Relaxed point defects in BaTeSeSr2Be2O3 (R3)

Each is one defect in a periodic cell, named by the atoms that it adds and removes. Nearby atoms may have rearranged, and its site needn't be the most stable one. Unless it was free, the lattice is the bulk crystal's, which may come from another functional.

Sr in place of one Se atom (Ba6Be12O18Se5Sr13Te6, charge -2), loosely relaxed in r2SCAN:
60
Lattice="4.8449 -8.3916 0 2.4224 1.3986 11.1073 -9.6897 -8.3916 0" pbc="T T T"
Te 0.097 -11.124 2.036
Te 2.421 -7.093 2.016
Te -0.08 -2.743 1.978
Te -4.874 -11.247 2.056
Te -2.521 -7.034 2.241
Te -7.174 -6.887 2.168
Sr -4.852 -14.001 4.001
Sr -7.268 -9.775 3.961
Sr -2.413 -9.832 3.984
Sr 0.005 -5.569 3.952
Sr -4.845 -5.532 4.015
Sr 2.426 -9.784 4.085
O -3.325 -11.347 5.731
Be -4.851 -11.191 5.688
Be 0.002 -11.18 5.729
O -5.483 -9.791 5.706
O -0.625 -9.782 5.71
O -3.306 -8.252 5.719
O -5.731 -7.142 5.737
O -0.883 -7.13 5.69
Be -7.259 -6.994 5.704
Be -2.419 -6.999 5.67
Be 2.427 -6.987 5.735
O 1.785 -5.592 5.689
O 3.952 -4.051 5.737
O -0.891 -4.041 5.724
O 1.533 -2.938 5.703
Be 0.007 -2.791 5.732
O 1.534 0.146 5.739
O -3.053 -13.989 5.756
Be -2.424 -12.588 5.808
O -0.895 -12.426 5.76
O 1.528 -11.34 5.788
Be -4.834 -8.394 5.772
Be 0.002 -8.382 5.793
Be 4.852 -8.388 5.831
O 1.535 -8.235 5.803
O 3.958 -7.136 5.775
O -3.052 -5.596 5.752
Be -2.42 -4.197 5.826
Be 2.422 -4.193 5.787
O -0.633 -1.395 5.813
Sr -2.406 -9.781 7.493
Sr -4.84 -5.607 7.508
Sr -0.029 -5.619 7.495
Sr 4.875 -5.58 7.549
Sr 2.441 -1.387 7.533
Sr 2.409 -9.787 7.608
Se 2.419 -4.206 9.049
Se -4.739 -8.424 9.129
Se -0.135 -8.393 9.111
Se -2.493 -4.297 9.131
Se -2.341 -12.47 9.152
Ba 0.123 -11.101 11.035
Ba -6.85 -6.786 11.04
Ba 2.009 -6.819 11.025
Ba -0.041 -3.232 10.999
Ba 4.778 -2.857 10.996
Sr 4.847 -8.352 11.072
Ba -2.416 -7.006 11.057

Sr in place of one Se atom (Ba6Be12O18Se5Sr13Te6, charge +3, atomic moments summing to 0.2 μB), loosely relaxed in r2SCAN:
60
Lattice="4.8449 -8.3916 0 2.4224 1.3986 11.1073 -9.6897 -8.3916 0" pbc="T T T"
Ba -4.831 -8.461 0.04
Ba -7.189 -12.584 0.063
Ba -2.36 -12.584 0.08
Ba -9.536 -8.332 0.075
Ba -2.428 -4.35 0.104
Ba -0.031 -8.346 0.439
Te 0.009 -2.804 2.028
Te -4.781 -11.207 2.147
Te 0.069 -11.227 2.145
Te -7.198 -7.021 2.116
Te -2.454 -7.003 2.213
Te 2.501 -6.992 2.316
Sr -4.724 -13.988 3.99
Sr 2.528 -9.867 3.978
Sr -7.246 -9.816 3.974
Sr -4.846 -5.64 4.043
Sr 0.012 -5.537 4.007
Sr -2.39 -9.837 4.059
Be 2.471 -7.005 5.402
O 1.517 -11.433 5.556
Be -4.833 -11.198 5.643
Be 0.005 -11.22 5.618
O -2.953 -14.019 5.691
O -0.855 -12.459 5.73
O -5.441 -9.808 5.695
O -0.831 -7.175 5.73
Be -2.368 -7.067 5.697
Be -7.204 -7.045 5.728
Be -2.432 -4.26 5.662
O -0.924 -3.983 5.709
O 3.942 -4.044 5.71
Be -2.348 -12.613 5.755
O -0.552 -9.813 5.822
Be -4.783 -8.425 5.806
Be 0.081 -8.409 5.808
O -3.253 -8.308 5.788
O 1.634 -8.268 5.804
O -5.683 -7.187 5.802
O -2.984 -5.663 5.813
O 1.786 -5.657 5.843
Be 2.416 -4.234 5.805
O 1.529 -2.979 5.754
Be 0.02 -2.762 5.76
O 1.56 0.125 5.832
O -3.322 -11.426 5.882
Be 4.875 -8.367 5.896
O 3.984 -7.088 5.877
O -0.625 -1.375 5.944
Sr -4.47 -13.523 7.448
Sr 2.265 -10.205 7.413
Sr 2.559 -1.461 7.448
Sr -4.819 -5.648 7.533
Sr -0.351 -5.513 7.471
Sr -2.347 -9.811 7.557
Sr 2.555 -6.997 7.933
Se 0.213 -8.328 9.239
Se 2.468 -4.3 9.238
Se -2.282 -12.555 9.325
Se -4.829 -8.445 9.255
Se -2.446 -4.239 9.319

Sr in place of one Se atom (Ba6Be12O18Se5Sr13Te6, charge +1, atomic moments summing to 0.4 μB), loosely relaxed in r2SCAN:
60
Lattice="4.8449 -8.3916 0 2.4224 1.3986 11.1073 -9.6897 -8.3916 0" pbc="T T T"
Sr 2.386 -9.803 0.213
Te 0.075 -11.143 1.943
Te 2.424 -7.08 1.927
Te -0.073 -2.748 1.917
Te -4.868 -11.216 2.06
Te -7.124 -6.878 2.171
Te -2.508 -7.057 2.358
Sr -4.846 -13.989 3.99
Sr -2.43 -9.861 4.007
Sr -7.248 -9.775 3.963
Sr 0.015 -5.571 3.981
Sr -4.833 -5.525 4.028
Sr 2.43 -9.786 4.081
O -3.054 -13.989 5.745
O 1.525 -11.347 5.749
Be -4.854 -11.189 5.692
Be -0.001 -11.176 5.728
O -5.479 -9.786 5.706
O -0.623 -9.781 5.712
O -5.727 -7.139 5.728
O -0.879 -7.129 5.719
Be -7.255 -6.991 5.695
Be -2.415 -7.004 5.673
Be 2.427 -6.986 5.73
O 1.787 -5.592 5.705
O -0.892 -4.033 5.717
O 3.95 -4.05 5.732
O 1.534 -2.939 5.683
Be 0.009 -2.79 5.716
O 1.534 0.152 5.747
Be -2.431 -12.589 5.814
O -0.906 -12.411 5.754
O -3.332 -11.349 5.769
Be -4.829 -8.388 5.767
Be 0.003 -8.38 5.786
Be 4.852 -8.384 5.815
O -3.3 -8.259 5.751
O 1.538 -8.237 5.774
O 3.957 -7.137 5.763
O -3.046 -5.6 5.769
Be -2.418 -4.202 5.807
Be 2.422 -4.193 5.772
O -0.628 -1.393 5.805
Sr -2.423 -9.784 7.497
Sr 2.394 -9.809 7.533
Sr -4.837 -5.612 7.483
Sr -0.034 -5.613 7.474
Sr 4.864 -5.56 7.496
Sr 2.458 -1.398 7.466
Se -0.063 -8.461 9.131
Se -2.544 -4.221 9.147
Se 2.48 -4.143 9.091
Se -2.392 -12.549 9.177
Se -4.786 -8.392 9.18
Ba -4.831 -11.179 11.004
Ba 0.008 -11.124 11.05
Ba -6.745 -6.713 11.047
Ba 1.871 -6.72 10.984
Ba -0.06 -3.421 10.991
Ba -2.355 -7.011 11.058

Sr in place of one Se atom (Ba6Be12O18Se5Sr13Te6, charge -1, atomic moments summing to 0.2 μB), loosely relaxed in r2SCAN:
60
Lattice="4.8449 -8.3916 0 2.4224 1.3986 11.1073 -9.6897 -8.3916 0" pbc="T T T"
Sr 2.398 -9.786 0.019
Te 0.09 -11.135 2.032
Te 2.418 -7.076 2.014
Te -0.081 -2.76 1.99
Te -4.868 -11.224 2.057
Te -7.167 -6.905 2.145
Te -2.493 -7.043 2.289
Sr -4.855 -14 3.995
Sr -7.273 -9.786 3.965
Sr -2.417 -9.842 3.975
Sr 0.01 -5.566 3.978
Sr -4.831 -5.536 3.991
Sr 2.424 -9.783 4.069
O -0.898 -12.421 5.744
O -3.325 -11.344 5.746
Be -4.853 -11.192 5.696
Be 0.002 -11.177 5.721
O -5.484 -9.791 5.721
O -0.625 -9.781 5.709
O -3.306 -8.253 5.726
O -5.731 -7.143 5.724
O -0.885 -7.131 5.717
Be -7.259 -6.992 5.696
Be -2.42 -6.998 5.666
Be 2.424 -6.986 5.744
O 1.783 -5.591 5.716
O 3.955 -4.054 5.735
O -0.891 -4.037 5.745
O 1.535 -2.938 5.705
Be 0.009 -2.791 5.735
O 1.531 0.154 5.736
O -3.05 -13.987 5.755
Be -2.426 -12.586 5.809
O 1.527 -11.34 5.777
Be -4.834 -8.394 5.77
Be 0.003 -8.381 5.8
Be 4.848 -8.387 5.823
O 1.536 -8.238 5.8
O 3.955 -7.137 5.766
O -3.054 -5.595 5.751
Be -2.42 -4.197 5.822
Be 2.425 -4.192 5.803
O -0.632 -1.395 5.802
Sr -2.417 -9.784 7.504
Sr -4.847 -5.608 7.501
Sr -0.025 -5.618 7.512
Sr 2.432 -1.373 7.527
Sr 2.421 -9.793 7.596
Sr 4.873 -5.589 7.553
Se 2.457 -4.166 9.034
Se -4.739 -8.389 9.141
Se -0.113 -8.441 9.111
Se -2.546 -4.284 9.12
Se -2.338 -12.482 9.162
Ba 0.08 -11.113 11.032
Ba -6.861 -6.771 11.021
Ba 1.969 -6.754 10.972
Ba -0.02 -3.312 10.965
Ba 4.802 -2.835 10.993
Ba -2.357 -6.991 11.054

Sr in place of one Te atom (Ba6Be12O18Se6Sr13Te5, charge +2), loosely relaxed in r2SCAN:
60
Lattice="4.8449 -8.3916 0 2.4224 1.3986 11.1073 -9.6897 -8.3916 0" pbc="T T T"
Ba -4.906 -8.359 0.007
Ba -0.066 -8.343 0.004
Ba -2.469 -12.539 0.063
Te 2.371 -6.894 2.035
Te -4.882 -11.135 2.13
Te -7.336 -7.027 2.117
Te -2.562 -6.665 2.071
Te -0.254 -2.772 2.057
Sr -3.508 -3.401 2.613
Sr -4.852 -13.97 4.019
Sr -2.466 -9.724 4.004
Sr 0.044 -5.561 4.012
Sr -7.302 -9.818 4.054
Sr 2.775 -9.278 4.211
Sr -5.054 -5.943 4.238
O 1.49 -11.423 4.99
Be 0.002 -11.22 5.5
Be -2.463 -4.205 5.591
O -0.861 -12.468 5.727
O -3.3 -11.345 5.733
Be -4.836 -11.218 5.713
O -0.592 -9.83 5.736
O -3.365 -8.227 5.744
O -0.939 -7.171 5.686
O 3.904 -7.201 5.74
Be -2.464 -6.981 5.719
O -0.95 -4.042 5.737
O -3.033 -14.001 5.758
Be -2.403 -12.591 5.791
O -5.489 -9.832 5.794
Be -0.025 -8.403 5.814
O -3.109 -5.586 5.802
O 1.754 -5.574 5.834
O 3.945 -4.064 5.771
O 1.498 -2.948 5.788
Be -0.032 -2.816 5.835
O 1.493 -8.195 5.949
Be -7.32 -7.029 5.875
Be 2.389 -6.944 5.868
Be 2.411 -4.186 5.866
O 1.492 0.123 5.874
Be -4.869 -8.45 5.959
Be 4.836 -8.405 6.04
O -5.809 -7.233 6.046
O -0.65 -1.421 6.056
Sr -2.399 -9.822 7.521
Sr -0.11 -5.652 7.476
Sr 4.879 -5.555 7.523
Sr 2.47 -1.395 7.538
Sr -4.864 -5.568 7.635
Sr 2.336 -9.723 7.689
Se 2.503 -4.257 9.132
Se -2.428 -12.547 9.246
Se 4.777 -8.321 9.229
Se -2.487 -4.124 9.193
Se -4.835 -8.388 9.256
Se -0.071 -8.352 9.291
Ba 0.167 -2.871 10.581
Ba -4.831 -11.123 11.095
Ba 7.226 -6.944 11.064

Sr in place of one Te atom (Ba6Be12O18Se6Sr13Te5, charge +4), relaxed in r2SCAN:
60
Lattice="4.8449 -8.3916 0 2.4224 1.3986 11.1073 -9.6897 -8.3916 0" pbc="T T T"
Ba -7.214 -12.457 0.036
Ba -4.835 -8.393 0.081
Ba -0.028 -0.097 0.062
Te -4.74 -11.17 2.136
Te 2.417 -6.957 2.105
Te -7.217 -7.002 2.165
Te -2.372 -7.005 2.162
Te -0.027 -2.831 2.177
Sr -4.842 -13.987 4.001
Sr 2.581 -9.646 4.046
Sr -7.24 -9.817 4.07
Sr 0.03 -5.602 4.104
Sr -2.573 -9.704 4.154
Sr -4.818 -5.772 4.17
O 1.528 -11.341 5.536
Be -0.003 -11.198 5.649
O -3.056 -13.982 5.733
O -0.885 -12.449 5.683
O -0.643 -9.801 5.722
O 3.931 -7.181 5.728
O 3.96 -4.06 5.742
Be -2.421 -12.589 5.795
O -3.307 -11.333 5.839
Be -4.838 -11.209 5.772
O -5.456 -9.8 5.809
Be -0.013 -8.398 5.818
Be 4.855 -8.396 5.816
O 1.51 -8.238 5.77
Be -7.282 -6.986 5.77
Be 2.41 -6.991 5.76
Be -2.424 -4.187 5.781
O 1.544 -2.945 5.818
Be 0.024 -2.805 5.784
O -0.61 -1.404 5.802
O 1.522 0.161 5.849
Be -4.858 -8.398 5.944
O -3.335 -8.206 5.872
O -5.76 -7.159 5.899
O -0.902 -7.15 5.906
Be -2.421 -6.973 5.875
O -3.056 -5.579 5.925
O 1.791 -5.596 5.876
Be 2.435 -4.193 5.861
O -0.9 -4.032 5.873
Sr 2.399 -9.85 7.404
Sr 4.838 -5.626 7.434
Sr -0.001 -5.572 7.546
Sr 2.466 -1.343 7.524
Sr -2.426 -9.81 7.565
Sr -4.898 -5.597 7.59
Se 2.586 -4.07 9.072
Se -2.624 -12.741 9.156
Se -4.806 -8.339 9.283
Se 0.179 -8.511 9.487
Se -2.453 -3.966 9.534
Se 4.564 -8.565 9.561
Ba -0.595 -11.602 11.034
Sr 2.29 -9.821 11.016
Ba 2.521 -6.412 11.001
Ba 0.501 -3.028 11.043

Sr in place of one Te atom (Ba6Be12O18Se6Sr13Te5, charge -2), loosely relaxed in r2SCAN:
60
Lattice="4.8449 -8.3916 0 2.4224 1.3986 11.1073 -9.6897 -8.3916 0" pbc="T T T"
Ba -2.286 -12.499 0.028
Ba 2.332 -4.259 0.019
Sr 1.506 -10.323 1.189
Te -4.892 -11.235 2.085
Te 2.287 -7.161 2.079
Te -7.266 -6.989 2.116
Te -0.173 -2.791 2.08
Te -2.516 -7.064 2.201
Sr -4.906 -14.047 3.982
Sr -7.293 -9.819 3.982
Sr -2.34 -9.821 4.023
Sr -0.086 -5.585 4.012
Sr -4.823 -5.519 3.981
Sr 2.463 -9.797 4.39
O -3.072 -13.998 5.709
Be -4.869 -11.211 5.673
O -5.506 -9.809 5.732
O -5.747 -7.153 5.712
Be -7.273 -7 5.66
Be -2.443 -7.014 5.714
O 1.755 -5.608 5.749
O 3.94 -4.079 5.69
O 1.523 -2.952 5.731
O 1.511 0.147 5.726
Be -2.441 -12.598 5.79
O -0.911 -12.444 5.771
O -3.34 -11.355 5.753
Be -0.013 -11.195 5.843
O -0.65 -9.803 5.829
Be -4.858 -8.41 5.763
O -3.329 -8.272 5.769
O -0.91 -7.157 5.754
O 3.923 -7.171 5.77
Be 2.391 -6.998 5.826
O -3.076 -5.609 5.773
Be 2.407 -4.213 5.807
O -0.918 -4.042 5.81
Be -0.022 -8.403 5.94
Be 4.84 -8.397 5.913
Be -2.447 -4.21 5.938
Be 0.003 -2.817 5.85
O 1.505 -11.346 6.013
O 1.516 -8.245 6.014
O -0.612 -1.414 6.036
Sr -2.496 -9.816 7.549
Sr -4.873 -5.633 7.529
Sr 4.871 -5.576 7.516
Sr 2.392 -1.362 7.516
Sr -0.051 -5.659 7.56
Sr 2.407 -9.804 7.858
Se 2.513 -4.131 8.98
Se -0.18 -8.443 9.142
Se -2.44 -12.594 9.224
Se -4.9 -8.431 9.238
Se -2.537 -4.335 9.163
Se 4.888 -8.308 9.295
Ba 2.061 -6.728 10.886
Ba 0.058 -3.268 10.899
Ba -2.379 -15.338 11.064
Ba -2.367 -6.991 11.082

Sr in place of one Te atom (Ba6Be12O18Se6Sr13Te5, charge -4), relaxed in r2SCAN:
60
Lattice="4.8449 -8.3916 0 2.4224 1.3986 11.1073 -9.6897 -8.3916 0" pbc="T T T"
Ba -4.78 -8.363 0.025
Ba 4.763 -8.431 0.027
Ba 2.357 -4.228 0.043
Sr 0.155 -11.14 1.737
Te -4.87 -11.185 2.103
Te -7.285 -7.066 2.108
Te 2.417 -6.983 2.133
Te -2.456 -6.943 2.124
Te -0.003 -2.79 2.147
Sr -4.823 -13.986 3.976
Sr -7.271 -9.817 3.998
Sr -2.485 -9.729 4.048
Sr -0.039 -5.591 3.998
Sr -4.903 -5.641 4.062
Sr 2.526 -9.728 4.16
O -3.047 -13.99 5.748
Be -4.845 -11.2 5.727
Be -7.275 -7.004 5.747
O 3.953 -4.059 5.724
Be -2.409 -12.587 5.833
O -3.319 -11.344 5.808
Be 0.002 -11.183 5.785
O -5.477 -9.799 5.77
O -0.662 -9.794 5.801
O -5.75 -7.157 5.847
O -0.903 -7.141 5.755
O 3.95 -7.145 5.757
Be -2.43 -6.981 5.763
Be 2.417 -6.989 5.774
O -3.081 -5.59 5.784
O 1.774 -5.597 5.765
Be 2.421 -4.202 5.82
O -0.899 -4.048 5.785
O 1.533 -2.946 5.78
Be 0.004 -2.806 5.801
O 1.53 0.137 5.75
O -0.875 -12.45 5.865
O 1.534 -11.307 5.867
Be -4.851 -8.4 5.893
Be -0.01 -8.396 5.866
Be 4.851 -8.388 5.905
O -3.323 -8.235 5.856
O 1.529 -8.24 5.888
Be -2.435 -4.187 5.863
O -0.625 -1.404 5.914
Sr 4.856 -5.563 7.548
Sr -2.424 -9.814 7.601
Sr -4.824 -5.603 7.607
Sr 0.003 -5.616 7.563
Sr 2.419 -1.385 7.561
Sr 2.415 -9.793 7.722
Se -0.096 -8.36 9.145
Se 4.925 -8.319 9.107
Se -2.422 -4.302 9.146
Se 2.463 -4.18 9.087
Se -2.452 -12.612 9.212
Se -4.853 -8.419 9.212
Ba -0.008 -11.216 11.042
Ba 2.418 -6.893 10.994
Ba 0.1 -2.826 10.961

Sr in place of one Te atom (Ba6Be12O18Se6Sr13Te5, charge +3, atomic moments summing to 0.2 μB), loosely relaxed in r2SCAN:
60
Lattice="4.8449 -8.3916 0 2.4224 1.3986 11.1073 -9.6897 -8.3916 0" pbc="T T T"
Te 2.329 -6.929 2.025
Te -4.857 -11.146 2.135
Te -7.327 -6.993 2.104
Te -2.554 -6.692 2.069
Te -0.251 -2.762 2.053
Sr -3.307 -3.565 2.679
Sr -4.863 -13.98 4.003
Sr -2.526 -9.694 4.037
Sr 0.074 -5.568 4.031
Sr -7.294 -9.805 4.054
Sr 2.776 -9.266 4.228
Sr -5.066 -5.992 4.257
O 1.501 -11.413 4.986
Be 0.003 -11.21 5.47
Be -2.457 -4.196 5.621
O -0.867 -12.458 5.65
O -3.3 -11.336 5.746
Be -4.839 -11.217 5.723
O -0.601 -9.819 5.673
O -0.95 -7.163 5.699
O 3.897 -7.206 5.74
Be -2.47 -6.964 5.73
O -3.038 -13.996 5.753
Be -2.409 -12.587 5.768
O -5.486 -9.828 5.793
Be -0.033 -8.395 5.8
O -3.381 -8.204 5.756
O -3.119 -5.569 5.798
O 3.947 -4.064 5.774
O -0.946 -4.042 5.75
O 1.5 -2.945 5.782
Be -0.028 -2.813 5.845
Be -7.333 -7.024 5.886
Be 2.386 -6.942 5.88
O 1.758 -5.569 5.851
Be 2.414 -4.18 5.87
O 1.486 0.127 5.878
Be -4.88 -8.447 5.992
Be 4.832 -8.405 6.042
O 1.481 -8.189 5.957
O -5.825 -7.235 6.076
O -0.649 -1.421 6.066
Sr -2.402 -9.798 7.533
Sr -0.109 -5.657 7.487
Sr 4.875 -5.562 7.53
Sr 2.466 -1.388 7.544
Sr -4.867 -5.564 7.632
Sr 2.35 -9.712 7.703
Se 2.513 -4.26 9.115
Se -2.435 -12.539 9.224
Se 4.754 -8.317 9.244
Se -2.494 -4.109 9.2
Se -4.834 -8.391 9.251
Se -0.057 -8.363 9.3
Ba 0.174 -2.879 10.551
Ba -0.098 -11.186 11.103
Ba -4.829 -11.125 11.092
Ba -2.497 -6.96 11.103
Ba 2.37 -6.901 11.056
Ba 7.228 -6.948 11.066

Sr in place of one Te atom (Ba6Be12O18Se6Sr13Te5, charge +1, atomic moments summing to 0.2 μB), relaxed in r2SCAN:
60
Lattice="4.8449 -8.3916 0 2.4224 1.3986 11.1073 -9.6897 -8.3916 0" pbc="T T T"
Ba -4.899 -8.353 0.01
Ba -2.393 -12.529 0.087
Ba -0.052 -8.389 0.054
Te -4.868 -11.139 2.13
Te -7.329 -7.045 2.117
Te 2.409 -6.906 2.054
Te -2.59 -6.64 2.07
Te -0.268 -2.764 2.064
Sr 1.161 -11.621 2.478
Sr -4.842 -13.979 4
Sr -7.299 -9.823 4.038
Sr -2.423 -9.72 4.017
Sr 0.013 -5.591 3.98
Sr 2.714 -9.31 4.24
Sr -5.051 -5.853 4.218
O 1.45 -11.472 4.931
Be 0.002 -11.234 5.522
Be -2.475 -4.219 5.544
Be -4.84 -11.216 5.704
O -0.934 -7.186 5.688
Be -2.461 -6.996 5.728
O 3.939 -4.064 5.749
O -0.959 -4.043 5.699
O -3.037 -14.002 5.761
Be -2.405 -12.592 5.824
O -0.866 -12.467 5.819
O -3.306 -11.35 5.754
O -5.494 -9.831 5.777
O -0.575 -9.842 5.801
Be -0.014 -8.414 5.844
O -3.354 -8.246 5.775
O 3.909 -7.191 5.755
Be -7.315 -7.033 5.842
O -3.104 -5.603 5.801
O 1.749 -5.576 5.802
Be 2.404 -4.187 5.846
O 1.488 -2.95 5.78
Be -0.045 -2.818 5.825
O 1.492 0.118 5.825
Be -4.867 -8.448 5.932
Be 2.393 -6.943 5.877
Be 4.836 -8.404 6.036
O 1.502 -8.194 6.011
O -5.801 -7.226 6.002
O -0.658 -1.421 6.074
Sr -2.391 -9.835 7.542
Sr -0.11 -5.644 7.461
Sr 4.886 -5.547 7.542
Sr 2.458 -1.398 7.525
Sr -4.855 -5.588 7.641
Sr 2.382 -9.672 7.793
Se 2.499 -4.259 9.118
Se -2.476 -4.168 9.14
Se 4.872 -8.281 9.182
Se -2.415 -12.55 9.259
Se -4.837 -8.401 9.261
Se -0.084 -8.328 9.3
Ba 0.152 -2.885 10.608
Ba -2.451 -15.334 11.069
Ba -4.839 -11.138 11.104

Sr in place of one Te atom (Ba6Be12O18Se6Sr13Te5, charge -1, atomic moments summing to 0.4 μB), loosely relaxed in r2SCAN:
60
Lattice="4.8449 -8.3916 0 2.4224 1.3986 11.1073 -9.6897 -8.3916 0" pbc="T T T"
Ba -2.293 -12.514 0.03
Ba 2.352 -4.245 0
Sr 1.565 -10.296 1.159
Te -4.873 -11.252 2.089
Te 2.266 -7.163 2.073
Te -7.267 -6.983 2.116
Te -0.195 -2.794 2.065
Te -2.525 -7.067 2.22
Sr -4.901 -14.057 3.983
Sr -7.282 -9.817 3.982
Sr -2.35 -9.824 4.034
Sr -0.088 -5.586 4.017
Sr -4.842 -5.523 4.001
Sr 2.47 -9.776 4.412
O -3.068 -13.997 5.702
Be -4.869 -11.213 5.671
O -5.504 -9.81 5.728
O -5.749 -7.159 5.721
Be -7.274 -7.001 5.66
Be -2.448 -7.014 5.716
O 1.754 -5.605 5.74
O 3.94 -4.08 5.678
O 1.524 -2.95 5.728
O 1.509 0.149 5.725
Be -2.439 -12.597 5.79
O -0.91 -12.438 5.768
O -3.341 -11.356 5.761
Be -0.008 -11.193 5.842
O -0.648 -9.802 5.824
Be -4.856 -8.412 5.765
O -3.329 -8.273 5.772
O -0.914 -7.16 5.753
O 3.919 -7.179 5.772
Be 2.39 -6.993 5.832
O -3.073 -5.606 5.773
Be 2.41 -4.21 5.804
O -0.915 -4.042 5.82
Be -0.025 -8.403 5.939
Be 4.841 -8.399 5.921
Be -2.446 -4.207 5.944
Be 0.007 -2.817 5.854
O 1.51 -11.34 6.023
O 1.509 -8.234 6.041
O -0.607 -1.418 6.064
Sr -2.503 -9.821 7.549
Sr -0.048 -5.676 7.53
Sr -4.88 -5.632 7.514
Sr 4.891 -5.569 7.499
Sr 2.409 -1.349 7.506
Sr 2.403 -9.799 7.855
Se 2.548 -4.112 8.971
Se -2.428 -12.587 9.229
Se -0.189 -8.451 9.169
Se -2.534 -4.346 9.158
Se -4.897 -8.429 9.251
Se 4.891 -8.289 9.302
Ba 1.995 -6.697 10.854
Ba 0.045 -3.35 10.877
Ba -2.355 -15.313 11.061
Ba -2.427 -7.027 11.09

Be in place of one O atom (Ba6Be13O17Se6Sr12Te6, charge +4), loosely relaxed in r2SCAN:
60
Lattice="4.8449 -8.3916 0 2.4224 1.3986 11.1073 -9.6897 -8.3916 0" pbc="T T T"
Ba -9.601 -8.367 0.1
Te -4.919 -10.919 1.958
Te -7.099 -7.052 2.025
Te -2.396 -6.959 1.965
Te -0.032 -2.817 2.039
Te -0.101 -11.245 2.052
Te 2.767 -6.47 3.013
Sr -3.916 -13.388 3.591
Sr 2.344 -10.127 3.919
Sr -2.432 -9.708 3.917
Sr -0.32 -5.515 3.921
Sr -7.356 -9.79 4.047
Sr -4.78 -5.688 4.045
Be 3.592 -5.663 5.218
Be 2.517 -7.53 5.251
O -3.396 -11.479 5.528
O 1.445 -8.398 5.629
Be -4.891 -11.282 5.672
Be -0.073 -11.242 5.738
Be -0.085 -8.48 5.749
O -3.373 -8.295 5.733
O -0.904 -7.178 5.694
Be -2.449 -7.064 5.729
Be -7.305 -7.014 5.723
O 3.828 -4.259 5.74
O -0.735 -1.314 5.721
O -3.087 -14.015 5.801
O -0.919 -12.516 5.812
O 1.458 -11.392 5.776
O -0.74 -9.86 5.753
Be -4.898 -8.495 5.838
Be 4.78 -8.344 5.845
O -5.8 -7.252 5.796
O -3.023 -5.646 5.831
O -0.932 -4 5.768
Be -0.06 -2.725 5.797
O 1.425 0.192 5.81
Be -2.421 -12.633 5.868
O -5.546 -9.933 5.878
O 3.789 -7.003 5.944
Be -2.469 -4.214 5.89
O 1.466 -2.906 5.942
Be 2.525 -3.764 6.504
Sr -2.506 -9.855 7.479
Sr 2.325 -9.816 7.519
Sr -4.874 -5.65 7.547
Sr -0.297 -5.64 7.56
Sr 5.065 -5.7 7.749
Sr 2.385 -1.081 7.66
Se 2.429 -4.222 8.719
Se -0.043 -8.383 9.111
Se -2.464 -4.142 9.156
Se -2.472 -12.586 9.28
Se -4.877 -8.366 9.274
Se 4.825 -8.323 9.332
Ba -0.018 -11.16 10.962
Ba 2.262 -7.115 10.983
Ba -2.406 -6.924 10.971
Ba -0.084 -2.762 11.04
Ba -4.814 -11.055 11.093

Be in place of one O atom (Ba6Be13O17Se6Sr12Te6, charge -2), relaxed in r2SCAN:
60
Lattice="4.8449 -8.3916 0 2.4224 1.3986 11.1073 -9.6897 -8.3916 0" pbc="T T T"
Ba -2.413 -12.635 0.034
Ba -4.859 -8.404 0.013
Ba -2.438 -4.188 0.057
Te -4.774 -11.172 2.068
Te 2.428 -6.946 2.056
Te -0.063 -2.781 2.094
Te -0.011 -11.207 2.179
Te -7.274 -7.068 2.157
Te -2.44 -7.031 2.152
Be 2.354 -4.593 3.034
Sr -7.278 -9.978 4.031
Sr -2.441 -9.816 4.047
Sr 2.459 -9.742 4.021
Sr -4.796 -13.996 4.086
Sr -4.867 -5.621 4.055
Sr -0.084 -5.635 4.066
Be 2.454 -4.335 5.503
O 1.511 -8.172 5.688
O 3.959 -7.209 5.747
O -0.884 -12.438 5.807
O -3.296 -11.359 5.815
O 1.539 -11.317 5.799
Be -4.828 -11.22 5.795
Be 0.008 -11.179 5.754
O -5.464 -9.818 5.789
O -0.629 -9.776 5.807
Be 4.878 -8.443 5.842
O -3.311 -8.258 5.807
O -5.729 -7.157 5.818
Be -7.263 -7.046 5.797
Be -2.441 -6.991 5.805
Be 2.436 -6.909 5.812
O -3.093 -5.598 5.81
O -0.912 -4.102 5.817
O 3.981 -4.069 5.837
Be 0.001 -2.869 5.793
O -0.613 -1.455 5.793
O 1.563 0.075 5.8
O -3.042 -14.028 5.872
Be -2.416 -12.619 5.901
Be -4.846 -8.412 5.869
Be -0.006 -8.363 5.851
O -0.912 -7.121 5.883
Be -2.442 -4.201 5.872
O 1.507 -3.099 5.892
Sr 2.423 -9.707 7.531
Sr -2.422 -9.803 7.575
Sr -4.87 -5.594 7.586
Sr 4.691 -5.614 7.582
Sr 0.092 -5.543 7.618
Sr 2.436 -1.539 7.559
Se -2.388 -12.594 9.239
Se 4.85 -8.444 9.213
Se -4.825 -8.337 9.196
Se -2.411 -4.155 9.243
Se -0.009 -8.415 9.27
Se 2.385 -4.144 9.413
Ba -4.844 -11.13 11.051
Ba 2.412 -6.993 11.097
Ba 2.425 1.381 11.096
